Relaxed surfaces of WNiSi (Pnma)

Miller indices refer to the conventional cell with roughly a = 6.0 Å, b = 3.6 Å, c = 7.0 Å. A slab's termination, or an adsorbate's site, needn't be the most stable one. Unless it was free, the lattice is the bulk crystal's, which may come from another functional.

A (210) slab (16 Ni, 16 Si and 16 W atoms), relaxed in RPBE:
48
Lattice="7.0601 0 0 0 9.4921 0 0 0 23.214" pbc="T T F"
Si 0.951 0.437 7.252
Si 2.58 5.184 7.252
W 2.261 2.64 7.915
W 1.269 7.386 7.915
Ni 0.394 4.606 7.954
Ni 3.136 9.352 7.954
Ni 6.646 2.139 8.176
Ni 3.944 6.885 8.176
Si 4.465 1.596 8.563
W 4.574 4.207 8.646
Si 6.125 6.342 8.563
W 6.016 8.953 8.646
Si 0.82 3.219 9.783
Si 2.71 7.965 9.783
W 1.134 0.587 9.91
W 2.396 5.333 9.91
Ni 3.102 2.655 10.362
Ni 0.428 7.401 10.362
Ni 4.002 0.162 10.584
Ni 6.588 4.908 10.584
W 5.87 2.145 10.858
W 4.721 6.891 10.858
Si 4.45 4.346 11.167
Si 6.14 9.092 11.167
Si 2.61 1.239 12.047
Si 0.92 5.985 12.047
W 1.191 3.44 12.356
W 2.34 8.186 12.356
Ni 0.472 0.677 12.63
Ni 3.058 5.423 12.63
Ni 3.958 2.93 12.852
Ni 6.632 7.676 12.852
W 4.664 0.253 13.304
W 5.926 4.999 13.304
Si 6.24 2.366 13.431
Si 4.35 7.113 13.431
W 2.486 1.379 14.568
W 1.044 6.125 14.568
Si 2.595 3.989 14.651
Si 0.935 8.735 14.651
Ni 0.414 3.447 15.038
Ni 3.116 8.193 15.038
Ni 6.666 0.979 15.26
W 4.799 2.945 15.299
Ni 3.924 5.725 15.26
W 5.791 7.691 15.299
Si 4.481 0.402 15.962
Si 6.11 5.148 15.962

A (210) slab with H added as an adsorbate (1 H, 16 Ni, 16 Si and 16 W atoms), relaxed in RPBE with the first 24 atoms held:
49
Lattice="7.0601 0 0 0 9.4921 0 0 0 23.214" pbc="T T F"
Si 0.951 0.437 6.002
Si 2.58 5.184 6.002
W 2.261 2.64 6.665
Ni 0.394 4.606 6.704
W 1.269 7.386 6.665
Ni 3.136 9.352 6.704
Ni 6.646 2.139 6.926
Ni 3.944 6.885 6.926
Si 4.465 1.596 7.313
Si 6.125 6.342 7.313
W 4.574 4.207 7.396
W 6.016 8.953 7.396
Si 0.82 3.219 8.533
Si 2.71 7.965 8.533
W 1.134 0.587 8.66
W 2.396 5.333 8.66
Ni 3.102 2.655 9.112
Ni 0.428 7.401 9.112
Ni 4.002 0.162 9.334
Ni 6.588 4.908 9.334
W 5.87 2.145 9.608
W 4.721 6.891 9.608
Si 4.45 4.346 9.917
Si 6.14 9.092 9.917
Si 2.612 1.24 10.794
Si 0.909 5.981 10.814
W 1.192 3.437 11.103
W 2.345 8.183 11.112
Ni 0.475 0.683 11.367
Ni 3.051 5.433 11.378
Ni 3.966 2.928 11.598
Ni 6.629 7.673 11.6
W 4.651 0.24 12.054
W 5.9 4.99 12.058
Si 6.245 2.363 12.181
Si 4.359 7.109 12.192
W 2.5 1.383 13.314
W 1.048 6.181 13.343
Si 2.612 3.997 13.375
Si 0.941 8.788 13.375
Ni 0.435 3.467 13.768
Ni 3.113 8.189 13.836
Ni 6.665 1.004 14.018
W 4.811 2.975 14.045
W 5.836 7.686 14.044
Ni 3.903 5.746 14.081
H 2.615 6.701 14.607
Si 4.497 0.422 14.707
Si 6.118 5.146 14.716

A (210) slab with H added as an adsorbate (1 H, 16 Ni, 16 Si and 16 W atoms), relaxed in RPBE with the first 24 atoms held:
49
Lattice="7.0601 0 0 0 9.4921 0 0 0 23.214" pbc="T T F"
Si 0.951 0.437 6.002
Si 2.58 5.184 6.002
W 2.261 2.64 6.665
Ni 0.394 4.606 6.704
W 1.269 7.386 6.665
Ni 3.136 9.352 6.704
Ni 6.646 2.139 6.926
Ni 3.944 6.885 6.926
Si 4.465 1.596 7.313
Si 6.125 6.342 7.313
W 4.574 4.207 7.396
W 6.016 8.953 7.396
Si 0.82 3.219 8.533
Si 2.71 7.965 8.533
W 1.134 0.587 8.66
W 2.396 5.333 8.66
Ni 3.102 2.655 9.112
Ni 0.428 7.401 9.112
Ni 4.002 0.162 9.334
Ni 6.588 4.908 9.334
W 5.87 2.145 9.608
W 4.721 6.891 9.608
Si 4.45 4.346 9.917
Si 6.14 9.092 9.917
Si 2.608 1.242 10.794
Si 0.918 5.989 10.796
W 1.196 3.443 11.105
W 2.339 8.189 11.12
Ni 0.472 0.678 11.378
Ni 3.056 5.435 11.387
Ni 3.957 2.938 11.603
Ni 6.628 7.683 11.609
W 4.654 0.254 12.052
W 5.925 5.009 12.072
Si 6.237 2.37 12.169
Si 4.361 7.124 12.168
W 2.484 1.381 13.312
W 1.011 6.123 13.315
Si 2.606 4.006 13.401
Si 0.94 8.737 13.399
Ni 0.44 3.42 13.77
Ni 3.132 8.217 13.84
Ni 6.673 0.983 13.995
W 4.819 2.992 14.045
Ni 3.927 5.738 14.066
W 5.781 7.678 14.068
Si 4.503 0.48 14.69
Si 6.144 5.109 14.726
H 4.01 7.192 14.938

A (210) slab with H added as an adsorbate (1 H, 16 Ni, 16 Si and 16 W atoms), relaxed in RPBE with the first 24 atoms held:
49
Lattice="7.0601 0 0 0 9.4921 0 0 0 23.214" pbc="T T F"
Si 0.951 0.437 6.002
Si 2.58 5.184 6.002
W 2.261 2.64 6.665
Ni 0.394 4.606 6.704
W 1.269 7.386 6.665
Ni 3.136 9.352 6.704
Ni 6.646 2.139 6.926
Ni 3.944 6.885 6.926
Si 4.465 1.596 7.313
Si 6.125 6.342 7.313
W 4.574 4.207 7.396
W 6.016 8.953 7.396
Si 0.82 3.219 8.533
Si 2.71 7.965 8.533
W 1.134 0.587 8.66
W 2.396 5.333 8.66
Ni 3.102 2.655 9.112
Ni 0.428 7.401 9.112
Ni 4.002 0.162 9.334
Ni 6.588 4.908 9.334
W 5.87 2.145 9.608
W 4.721 6.891 9.608
Si 4.45 4.346 9.917
Si 6.14 9.092 9.917
Si 2.619 1.246 10.802
Si 0.929 5.985 10.79
W 1.21 3.439 11.107
W 2.334 8.187 11.109
Ni 0.47 0.681 11.381
Ni 3.07 5.421 11.382
Ni 3.977 2.943 11.627
Ni 6.633 7.673 11.602
W 5.926 5.003 12.036
W 4.672 0.255 12.063
Si 6.239 2.39 12.171
Si 4.353 7.12 12.172
W 2.484 1.362 13.317
W 1.056 6.117 13.304
Si 2.58 3.968 13.415
Si 0.915 8.732 13.403
Ni 0.377 3.448 13.792
Ni 3.095 8.19 13.773
Ni 6.631 0.995 13.975
Ni 3.917 5.721 13.974
W 5.779 7.693 14.057
W 4.75 2.897 14.18
Si 4.473 0.357 14.738
Si 6.106 5.167 14.691
H 4.321 3.297 15.816

A (112) slab (16 Ni, 16 Si and 16 W atoms), relaxed in RPBE:
48
Lattice="7.0949 0 0 -3.3586 9.4288 0 0 0 23.0111" pbc="T T F"
Si 2.052 2.084 7.425
Si -0.694 4.337 7.385
Ni 0.606 6.22 7.485
Ni -1.995 9.318 7.861
W 4.033 3.717 8.046
Ni 4.096 1.027 8.056
Si 2.752 5.924 8.135
Si -0.026 8.273 8.145
W 2.54 8.46 8.142
W -0.465 1.842 8.285
W -1.912 6.467 8.372
Ni 1.38 4.029 8.531
Ni -0.971 4.273 9.758
Si 4.783 2.343 9.935
Si -2.993 9.385 9.878
W 2.267 1.749 10.009
W 0.817 6.432 10.067
Ni 3.396 7.226 10.313
Ni -1.025 8.391 10.419
W 1.478 9.209 10.375
W 3.424 4.519 10.45
Si 0.966 3.805 10.822
Si -1.665 6.206 10.853
Ni -0.307 1.862 10.96
Ni 4.043 2.28 12.051
Si 2.77 0.337 12.189
Si 2.043 7.366 12.158
W -1.1 4.362 12.636
Ni 1.402 5.18 12.593
W -3.047 9.052 12.561
Ni 4.076 6.345 12.698
W -0.44 7.14 12.944
W 1.469 2.393 13.002
Si 6.048 1.799 13.076
Si 3.37 4.186 13.133
Ni 1.349 9.298 13.253
Ni 2.356 0.114 14.48
W 2.29 7.104 14.639
W 4.201 2.3 14.726
W 4.933 5.111 14.869
Si 0.404 5.298 14.866
Si -2.374 7.647 14.877
W 6.798 0.425 14.965
Ni -0.36 3.115 14.955
Ni 2.372 4.254 15.15
Ni -0.229 7.351 15.526
Si 1.684 2.059 15.586
Si 1.071 9.234 15.626

A (112) slab with H added as an adsorbate (1 H, 16 Ni, 16 Si and 16 W atoms), relaxed in RPBE with the first 24 atoms held:
49
Lattice="7.0949 0 0 -3.3586 9.4288 0 0 0 23.0111" pbc="T T F"
Si -0.694 4.337 6.135
Si 2.052 2.084 6.175
Ni 0.606 6.22 6.235
Ni -1.995 9.318 6.611
Ni 4.096 1.027 6.806
W 4.033 3.717 6.796
Si 2.752 5.924 6.885
Si -0.026 8.273 6.895
W 2.54 8.46 6.892
W -0.465 1.842 7.035
W -1.912 6.467 7.122
Ni 1.38 4.029 7.281
Ni -0.971 4.273 8.508
Si -2.993 9.385 8.628
Si 4.783 2.343 8.685
W 2.267 1.749 8.759
W 0.817 6.432 8.817
Ni 3.396 7.226 9.063
W 1.478 9.209 9.125
W 3.424 4.519 9.2
Ni -1.025 8.391 9.169
Si 0.966 3.805 9.572
Si -1.665 6.206 9.603
Ni -0.307 1.862 9.71
Ni 4.041 2.286 10.807
Si 2.767 0.342 10.933
Si 2.045 7.367 10.906
Ni 1.403 5.181 11.332
W -3.049 9.054 11.315
W -1.108 4.365 11.387
Ni 4.077 6.348 11.442
W -0.437 7.143 11.686
Si 6.043 1.804 11.838
W 1.457 2.398 11.764
Si 3.368 4.184 11.89
Ni 1.348 9.298 11.998
Ni 2.369 0.112 13.219
W 2.307 7.086 13.382
W 4.185 2.263 13.497
W 4.927 5.142 13.621
Si 0.41 5.3 13.577
Si -2.359 7.658 13.641
W 6.807 0.405 13.711
Ni -0.334 3.116 13.732
Ni 2.365 4.254 13.9
Si 1.692 2.036 14.348
Ni -0.223 7.334 14.273
Si 1.077 9.202 14.365
H 5.23 3.442 14.601

A (112) slab with H added as an adsorbate (1 H, 16 Ni, 16 Si and 16 W atoms), relaxed in RPBE with the first 24 atoms held:
49
Lattice="7.0949 0 0 -3.3586 9.4288 0 0 0 23.0111" pbc="T T F"
Si -0.694 4.337 6.135
Si 2.052 2.084 6.175
Ni 0.606 6.22 6.235
Ni -1.995 9.318 6.611
Ni 4.096 1.027 6.806
W 4.033 3.717 6.796
Si 2.752 5.924 6.885
Si -0.026 8.273 6.895
W 2.54 8.46 6.892
W -0.465 1.842 7.035
W -1.912 6.467 7.122
Ni 1.38 4.029 7.281
Ni -0.971 4.273 8.508
Si -2.993 9.385 8.628
Si 4.783 2.343 8.685
W 2.267 1.749 8.759
W 0.817 6.432 8.817
Ni 3.396 7.226 9.063
W 1.478 9.209 9.125
W 3.424 4.519 9.2
Ni -1.025 8.391 9.169
Si 0.966 3.805 9.572
Si -1.665 6.206 9.603
Ni -0.307 1.862 9.71
Ni 4.048 2.287 10.81
Si 2.77 0.343 10.931
Si 2.047 7.371 10.905
Ni 1.411 5.185 11.333
W -3.05 9.053 11.305
W -1.091 4.366 11.39
Ni 4.08 6.349 11.45
W -0.431 7.137 11.683
Si 6.048 1.803 11.834
W 1.471 2.405 11.757
Si 3.375 4.189 11.888
Ni 1.348 9.302 11.998
Ni 2.355 0.101 13.206
W 2.288 7.101 13.383
W 4.2 2.28 13.51
W 4.947 5.13 13.63
Si 0.417 5.284 13.595
Si -2.375 7.65 13.621
W 6.785 0.413 13.716
Ni -0.348 3.112 13.706
Ni 2.374 4.244 13.934
Si 1.658 2.01 14.331
Ni -0.231 7.333 14.259
Si 1.054 9.22 14.369
H 4.083 3.78 14.701

A (112) slab with H added as an adsorbate (1 H, 16 Ni, 16 Si and 16 W atoms), relaxed in RPBE with the first 24 atoms held:
49
Lattice="7.0949 0 0 -3.3586 9.4288 0 0 0 23.0111" pbc="T T F"
Si -0.694 4.337 6.135
Si 2.052 2.084 6.175
Ni 0.606 6.22 6.235
Ni -1.995 9.318 6.611
Ni 4.096 1.027 6.806
W 4.033 3.717 6.796
Si 2.752 5.924 6.885
Si -0.026 8.273 6.895
W 2.54 8.46 6.892
W -0.465 1.842 7.035
W -1.912 6.467 7.122
Ni 1.38 4.029 7.281
Ni -0.971 4.273 8.508
Si -2.993 9.385 8.628
Si 4.783 2.343 8.685
W 2.267 1.749 8.759
W 0.817 6.432 8.817
Ni 3.396 7.226 9.063
W 1.478 9.209 9.125
W 3.424 4.519 9.2
Ni -1.025 8.391 9.169
Si 0.966 3.805 9.572
Si -1.665 6.206 9.603
Ni -0.307 1.862 9.71
Ni 4.031 2.283 10.806
Si 2.801 0.325 10.941
Si 2.047 7.357 10.911
Ni 1.378 5.166 11.344
W -3.024 9.058 11.267
W -1.129 4.341 11.386
Ni 4.08 6.352 11.45
W -0.435 7.147 11.696
Si 6.047 1.771 11.822
W 1.446 2.356 11.758
Si 3.35 4.184 11.883
Ni 1.393 9.295 12.021
Ni 2.376 0.12 13.211
W 2.263 7.027 13.39
W 4.195 2.281 13.485
W 4.907 5.113 13.616
Si 0.373 5.28 13.623
Si -2.416 7.675 13.562
Ni -0.378 3.099 13.702
W 6.782 0.461 13.863
Ni 2.356 4.239 13.895
Si 1.687 2.055 14.346
Ni -0.287 7.334 14.273
Si 1.06 9.179 14.377
H -3.223 9.415 15.482
